Relaxed structures: I41/amd TiO2(101) on I4/mcm Ba3SiO5(112)

4 cells of TiO2(101) on 1 of Ba3SiO5(112), with [010] along [11-1]; the film is strained by +0.5% and +0.1% in the plane and −0.1% along its normal. The learned potential PET-MAD placed the film on the substrate, for up to three pairs of terminations. DFT then relaxed up to 6 Å on each side of the interface, with the rest of the substrate held and the rest of the film rigid, and the same atoms of each slab alone.

The interface (30 Ba, 146 O, 10 Si and 48 Ti atoms), relaxed in r2SCAN+rVV10:
234
Lattice="7.6082 0 0 0 10.2555 0 0 0 53.76" pbc="T T F"
Ba 6.885 0.659 6.946
O 4.858 2.615 7.142
Ba 4.019 5.112 7.103
Ba 0.96 7.552 8.085
O 6.074 8.958 8.05
O 6.083 6.344 8.199
O 3.689 7.572 8.219
O 1.148 0.052 8.405
O 1.861 5.057 8.36
Si 5.233 2.584 8.721
Si 5.267 7.684 8.651
O 6.857 2.461 8.905
Ba 1.876 2.54 8.988
O 4.634 3.926 9.448
O 4.534 1.314 9.48
O 5.251 7.791 10.295
Ba 3.133 9.604 10.341
Ba 6.911 5.059 10.486
Ba 3.138 5.839 10.558
Ba 6.909 10.253 10.564
O 0.89 7.673 10.727
O 1.75 1.252 11.683
O 1.756 3.869 11.68
Ba 4.349 2.553 11.908
O 7.036 2.576 12.093
O 4.848 0 12.375
Si 1.044 2.564 12.375
O 4.848 5.128 12.375
Si 1.044 7.692 12.375
O 2.656 7.692 12.682
Ba 5.32 7.692 12.892
O 0.318 6.378 13.038
O 0.318 9.005 13.038
O 1.203 2.564 14.008
Ba 2.772 0 14.269
Ba 6.576 0.7 14.269
Ba 6.576 4.428 14.269
Ba 2.772 5.128 14.269
O 4.342 2.564 14.53
O 5.227 6.378 15.5
O 5.227 9.005 15.5
Ba 0.225 7.692 15.646
O 2.888 7.692 15.856
O 0.696 0 16.163
Si 4.5 2.564 16.163
O 0.696 5.128 16.163
Si 4.5 7.692 16.163
O 6.112 2.564 16.471
Ba 1.168 2.564 16.68
O 3.773 1.25 16.826
O 3.773 3.877 16.826
O 4.659 7.692 17.797
Ba 6.228 0 18.057
Ba 6.228 5.128 18.057
Ba 2.424 5.827 18.057
Ba 2.424 9.556 18.057
O 0.19 7.692 18.318
O 1.075 1.25 19.288
O 1.075 3.877 19.288
Ba 3.681 2.564 19.434
O 6.344 2.564 19.644
Si 0.252 7.667 19.95
O 4.138 0.035 19.981
Si 0.341 2.573 19.965
O 4.096 5.079 19.968
O 1.858 7.667 20.323
O 7.107 6.337 20.519
Ba 4.624 7.698 20.517
O 7.105 8.98 20.566
O 0.514 2.59 21.595
Ba 1.804 10.142 21.587
Ba 5.822 4.434 21.812
Ba 1.852 5.355 21.883
Ba 5.853 0.587 22.114
O 4.371 6.24 23.025
O 3.374 1.111 23.159
O 4.676 8.807 23.197
O 3.038 3.738 23.518
O 7.35 5.222 23.69
O 2.246 7.706 23.704
O 0.328 10.252 23.706
Si 3.849 7.558 23.773
Si 3.748 2.39 24.015
O 5.358 2.588 24.103
Ba 7.155 7.798 24.069
Ba 0.466 2.89 24.333
Ba 2.451 9.903 25.15
Ba 4.764 4.892 25.262
O 4.322 7.44 25.427
O 3.058 2.175 25.57
O 2.531 4.402 26.827
O 4.658 9.575 26.832
O 6.613 4.22 26.901
O 0.618 9.349 26.89
Ti 4.547 7.801 27.291
O 0.743 2.077 27.381
Ti 2.694 2.619 27.371
O 6.479 7.211 27.373
O 2.596 7.35 27.539
O 4.621 2.241 27.677
Ti 6.475 2.609 27.798
Ti 0.747 7.738 27.785
O 2.651 0.682 28.128
O 4.557 5.813 28.067
Ti 0.746 0.325 28.354
Ti 4.553 0.322 28.39
O 6.487 0.714 28.36
Ti 2.664 5.442 28.357
Ti 6.466 5.466 28.369
O 0.728 5.854 28.363
O 2.651 3.606 29.133
O 4.545 8.722 29.124
O 6.516 3.599 29.263
O 0.723 8.717 29.255
O 0.784 0.674 30.307
O 4.516 0.678 30.321
O 2.68 5.814 30.308
O 6.383 5.808 30.301
Ti 2.635 3.98 31.017
Ti 4.537 9.096 31.011
Ti 6.432 3.986 31.145
Ti 0.74 9.118 31.141
O 0.74 3.612 31.232
O 4.548 3.609 31.208
O 2.635 8.736 31.215
O 6.445 8.734 31.219
O 2.639 2.138 31.787
O 6.447 2.126 31.792
O 0.732 7.249 31.79
O 4.542 7.266 31.795
Ti 0.739 1.772 31.924
Ti 4.543 1.772 31.924
Ti 2.641 6.9 31.924
Ti 6.445 6.9 31.924
O 2.64 5.051 32.659
O 6.445 5.051 32.659
O 0.738 10.179 32.659
O 4.543 10.179 32.659
O 0.739 2.099 33.829
O 4.543 2.099 33.829
O 2.641 7.227 33.829
O 6.445 7.227 33.829
Ti 0.739 0.25 34.564
Ti 4.543 0.25 34.564
Ti 2.641 5.378 34.564
Ti 6.445 5.378 34.564
O 0.739 5.014 34.711
O 4.543 5.014 34.711
O 2.641 10.142 34.711
O 6.445 10.142 34.711
O 2.641 3.537 35.292
O 6.445 3.537 35.292
O 0.739 8.664 35.292
O 4.543 8.664 35.292
Ti 0.739 3.173 35.438
Ti 4.543 3.173 35.438
Ti 2.641 8.301 35.438
Ti 6.445 8.301 35.438
O 0.738 1.324 36.173
O 4.543 1.324 36.173
O 2.64 6.452 36.173
O 6.445 6.452 36.173
O 0.739 3.5 37.343
O 4.543 3.5 37.343
O 2.641 8.628 37.343
O 6.445 8.628 37.343
Ti 0.739 1.651 38.078
Ti 4.543 1.651 38.078
Ti 2.641 6.779 38.078
Ti 6.445 6.779 38.078
O 2.641 1.288 38.224
O 6.445 1.288 38.224
O 0.739 6.415 38.224
O 4.543 6.415 38.224
O 2.641 4.938 38.806
O 6.445 4.938 38.806
O 0.739 10.065 38.806
O 4.543 10.065 38.806
Ti 0.739 4.574 38.952
Ti 4.543 4.574 38.952
Ti 2.641 9.702 38.952
Ti 6.445 9.702 38.952
O 0.738 2.725 39.687
O 4.543 2.725 39.687
O 2.64 7.853 39.687
O 6.445 7.853 39.687
O 0.739 4.901 40.857
O 4.543 4.901 40.857
O 2.641 10.029 40.857
O 6.445 10.029 40.857
Ti 0.739 3.052 41.592
Ti 4.543 3.052 41.592
Ti 2.641 8.18 41.592
Ti 6.445 8.18 41.592
O 2.641 2.689 41.738
O 6.445 2.689 41.738
O 0.739 7.816 41.738
O 4.543 7.816 41.738
O 0.738 1.209 42.281
O 4.543 1.209 42.281
O 2.64 6.336 42.281
O 6.445 6.336 42.281
Ti 2.645 0.811 42.408
Ti 6.449 0.811 42.408
Ti 0.743 5.939 42.408
Ti 4.547 5.939 42.408
O 0.737 4.175 43.211
O 4.541 4.175 43.211
O 2.639 9.303 43.211
O 6.443 9.303 43.211
O 2.638 1.293 44.299
O 6.442 1.293 44.299
O 0.736 6.421 44.299
O 4.54 6.421 44.299
Ti 0.728 4.564 45.247
Ti 4.532 4.564 45.247
Ti 2.63 9.691 45.247
Ti 6.434 9.691 45.247
O 2.637 4.194 45.275
O 6.442 4.194 45.275
O 0.736 9.321 45.275
O 4.54 9.321 45.275
Ti 2.636 2.233 45.804
Ti 6.44 2.233 45.804
Ti 0.734 7.361 45.804
Ti 4.538 7.361 45.804
O 0.736 2.731 46.015
O 4.54 2.731 46.015
O 2.638 7.858 46.015
O 6.442 7.858 46.015
O 2.636 0.625 46.663
O 6.44 0.625 46.663
O 0.734 5.752 46.663
O 4.538 5.752 46.663

The strained slab of I41/amd TiO2(101) alone (96 O and 48 Ti atoms), relaxed in r2SCAN+rVV10:
144
Lattice="7.6082 0 0 0 10.2555 0 0 0 33.6" pbc="T T F"
O 2.469 4.25 6.892
O 6.273 4.25 6.892
O 0.567 9.377 6.892
O 4.371 9.377 6.892
O 0.566 2.138 7.545
O 4.37 2.138 7.545
O 2.468 7.266 7.545
O 6.272 7.266 7.545
Ti 2.469 2.645 7.739
Ti 6.273 2.645 7.739
Ti 0.567 7.772 7.739
Ti 4.371 7.772 7.739
Ti 0.567 0.314 8.315
Ti 4.372 0.314 8.315
O 2.468 0.681 8.279
O 6.272 0.681 8.279
Ti 2.469 5.441 8.315
Ti 6.273 5.441 8.315
O 0.566 5.809 8.279
O 4.37 5.809 8.279
O 2.469 3.571 9.254
O 6.273 3.571 9.254
O 0.567 8.699 9.254
O 4.371 8.699 9.254
O 0.567 0.695 10.342
O 4.371 0.695 10.342
O 2.469 5.822 10.342
O 6.273 5.822 10.342
Ti 2.469 4.063 11.146
Ti 6.273 4.063 11.146
Ti 0.567 9.191 11.146
Ti 4.371 9.191 11.146
O 0.567 3.659 11.266
O 4.371 3.659 11.266
O 2.469 8.787 11.266
O 6.273 8.787 11.266
O 2.469 2.174 11.841
O 6.273 2.174 11.841
O 0.567 7.301 11.841
O 4.371 7.301 11.841
Ti 0.568 1.824 11.964
Ti 4.372 1.824 11.964
Ti 2.47 6.951 11.964
Ti 6.274 6.951 11.964
O 2.47 5.103 12.699
O 6.274 5.103 12.699
O 0.568 10.231 12.699
O 4.372 10.231 12.699
O 0.568 2.151 13.869
O 4.372 2.151 13.869
O 2.47 7.279 13.869
O 6.274 7.279 13.869
Ti 0.568 0.302 14.604
Ti 4.372 0.302 14.604
Ti 2.47 5.43 14.604
Ti 6.274 5.43 14.604
O 0.568 5.066 14.75
O 4.372 5.066 14.75
O 2.47 10.194 14.75
O 6.274 10.194 14.75
O 2.47 3.588 15.332
O 6.274 3.588 15.332
O 0.568 8.716 15.332
O 4.372 8.716 15.332
Ti 0.568 3.225 15.477
Ti 4.372 3.225 15.477
Ti 2.47 8.352 15.477
Ti 6.274 8.352 15.477
O 0.568 1.376 16.212
O 4.372 1.376 16.212
O 2.47 6.504 16.212
O 6.274 6.504 16.212
O 0.568 3.552 17.383
O 4.372 3.552 17.383
O 2.47 8.68 17.383
O 6.274 8.68 17.383
Ti 0.568 1.703 18.118
Ti 4.372 1.703 18.118
Ti 2.47 6.831 18.118
Ti 6.274 6.831 18.118
O 2.47 1.339 18.264
O 6.274 1.339 18.264
O 0.568 6.467 18.264
O 4.372 6.467 18.264
O 2.47 4.989 18.845
O 6.274 4.989 18.845
O 0.568 10.117 18.845
O 4.372 10.117 18.845
Ti 0.568 4.626 18.991
Ti 4.372 4.626 18.991
Ti 2.47 9.753 18.991
Ti 6.274 9.753 18.991
O 0.568 2.777 19.726
O 4.372 2.777 19.726
O 2.47 7.905 19.726
O 6.274 7.905 19.726
O 0.568 4.953 20.896
O 4.372 4.953 20.896
O 2.47 10.081 20.896
O 6.274 10.081 20.896
Ti 0.568 3.104 21.631
Ti 4.372 3.104 21.631
Ti 2.47 8.232 21.631
Ti 6.274 8.232 21.631
O 2.47 2.74 21.778
O 6.274 2.74 21.778
O 0.568 7.868 21.778
O 4.372 7.868 21.778
O 0.568 1.26 22.321
O 4.372 1.26 22.321
O 2.47 6.388 22.321
O 6.274 6.388 22.321
Ti 2.475 0.863 22.448
Ti 6.279 0.863 22.448
Ti 0.573 5.991 22.448
Ti 4.377 5.991 22.448
O 0.567 4.227 23.251
O 4.371 4.227 23.251
O 2.469 9.355 23.251
O 6.273 9.355 23.251
O 2.468 1.345 24.339
O 6.272 1.345 24.339
O 0.566 6.473 24.339
O 4.37 6.473 24.339
O 2.467 4.245 25.314
O 6.271 4.245 25.314
Ti 0.558 4.615 25.287
Ti 4.362 4.615 25.287
O 0.565 9.373 25.314
O 4.369 9.373 25.314
Ti 2.46 9.743 25.287
Ti 6.264 9.743 25.287
Ti 2.466 2.285 25.843
Ti 6.27 2.285 25.843
Ti 0.564 7.413 25.843
Ti 4.368 7.413 25.843
O 0.565 2.782 26.055
O 4.37 2.782 26.055
O 2.467 7.91 26.055
O 6.271 7.91 26.055
O 2.465 0.676 26.703
O 6.269 0.676 26.703
O 0.563 5.804 26.703
O 4.367 5.804 26.703
